Relaxed structures: NaLiPo

In NaLiPo, one Li atom in 8 was replaced by Zn or Cd. All runs used one cell of 24 atoms, in which the atoms and the lattice relaxed.

NaLiPo (P4/nmm), relaxed in r2SCAN+SOC:
{"group": "P4/nmm", "origin": 2, "cell": {"a": 4.645, "c": 7.576}, "sites": [["Li", "2a", 0.25, 0.75, 0], ["Na", "2c", 0.25, 0.25, 0.3439], ["Po", "2c", 0.25, 0.25, 0.7708]]}

Zn substituting for Li in NaLiPo (P4/nmm), 1 in 8, relaxed in r2SCAN:
{"group": "I-4m2", "cell": {"a": 9.295, "c": 15.231}, "sites": [["Li", "2b", 0, 0, 0.5], ["Li", "4f", 0, 0.5, 0.5008], ["Li", "8g", 0.2485, 0.2485, 0], ["Na", "8i", 0, 0.2482, 0.3286], ["Na", "8i", 0, 0.2493, 0.8289], ["Po", "8i", 0, 0.2507, 0.6142], ["Po", "8i", 0, 0.2539, 0.116], ["Zn", "2a", 0, 0, 0]]}

Zn substituting for Li in NaLiPo (P4/nmm), 1 in 8, relaxed in PBEsol:
{"group": "I-4m2", "cell": {"a": 9.226, "c": 15.096}, "sites": [["Li", "2b", 0, 0, 0.5], ["Li", "4f", 0, 0.5, 0.5009], ["Li", "8g", 0.2497, 0.2497, 0], ["Na", "8i", 0, 0.2484, 0.3292], ["Na", "8i", 0, 0.2504, 0.8291], ["Po", "8i", 0, 0.2506, 0.6143], ["Po", "8i", 0, 0.2521, 0.1148], ["Zn", "2a", 0, 0, 0]]}

Zn substituting for Li in NaLiPo (P4/nmm), 1 in 8, relaxed in r2SCAN+SOC:
{"group": "I-4m2", "cell": {"a": 9.306, "c": 15.3}, "sites": [["Li", "2b", 0, 0, 0.5], ["Li", "4f", 0, 0.5, 0.5006], ["Li", "8g", 0.2478, 0.2478, 0], ["Na", "8i", 0, 0.2482, 0.8284], ["Na", "8i", 0, 0.2482, 0.3281], ["Po", "8i", 0, 0.251, 0.6141], ["Po", "8i", 0, 0.2561, 0.1167], ["Zn", "2a", 0, 0, 0]]}

Cd substituting for Li in NaLiPo (P4/nmm), 1 in 8, relaxed in r2SCAN:
{"group": "I-4m2", "cell": {"a": 9.338, "c": 15.383}, "sites": [["Cd", "2a", 0, 0, 0], ["Li", "2b", 0, 0, 0.5], ["Li", "4f", 0, 0.5, 0.5002], ["Li", "8g", 0.2475, 0.2475, 0], ["Na", "8i", 0, 0.2453, 0.3295], ["Na", "8i", 0, 0.249, 0.8264], ["Po", "8i", 0, 0.2518, 0.613], ["Po", "8i", 0, 0.262, 0.1203]]}

Cd substituting for Li in NaLiPo (P4/nmm), 1 in 8, relaxed in PBEsol:
{"group": "I-4m2", "cell": {"a": 9.26, "c": 15.222}, "sites": [["Cd", "2a", 0, 0, 0], ["Li", "2b", 0, 0, 0.5], ["Li", "4f", 0, 0.5, 0.5011], ["Li", "8g", 0.2487, 0.2487, 0], ["Na", "8i", 0, 0.2442, 0.3304], ["Na", "8i", 0, 0.2502, 0.8274], ["Po", "8i", 0, 0.2515, 0.6133], ["Po", "8i", 0, 0.261, 0.119]]}

Cd substituting for Li in NaLiPo (P4/nmm), 1 in 8, relaxed in r2SCAN+SOC:
{"group": "I-4m2", "cell": {"a": 9.345, "c": 15.439}, "sites": [["Cd", "2a", 0, 0, 0], ["Li", "2b", 0, 0, 0.5], ["Li", "4f", 0, 0.5, 0.5001], ["Li", "8g", 0.247, 0.247, 0], ["Na", "8i", 0, 0.2452, 0.3292], ["Na", "8i", 0, 0.2485, 0.8259], ["Po", "8i", 0, 0.2521, 0.6128], ["Po", "8i", 0, 0.2637, 0.1209]]}
